Relaxed crystal structures

Cs2LiCo(CN)6 (Fm-3m), relaxed in r2SCAN:
{"group": "Fm-3m", "cell": {"a": 10.463}, "sites": [["Cs", "8c", 0.25, 0.25, 0.25], ["Li", "4a", 0, 0, 0], ["Co", "4b", 0.5, 0.5, 0.5], ["C", "24e", 0.3213, 0, 0], ["N", "24e", 0.2103, 0, 0]]}

Li3Al3O2(CN2)4 (P-3m1), relaxed in r2SCAN:
{"group": "P-3m1", "cell": {"a": 3, "c": 23.701}, "sites": [["Al", "1a", 0, 0, 0], ["O", "2d", "1/3", "2/3", 0.0412], ["Li", "2d", "2/3", "1/3", 0.0985], ["N", "2c", 0, 0, 0.1521], ["C", "2c", 0, 0, 0.2014], ["N", "2c", 0, 0, 0.256], ["Al", "2d", "1/3", "2/3", 0.2989], ["N", "2d", "2/3", "1/3", 0.3419], ["C", "2d", "2/3", "1/3", 0.3965], ["N", "2d", "2/3", "1/3", 0.4458], ["Li", "1b", 0, 0, 0.5]]}
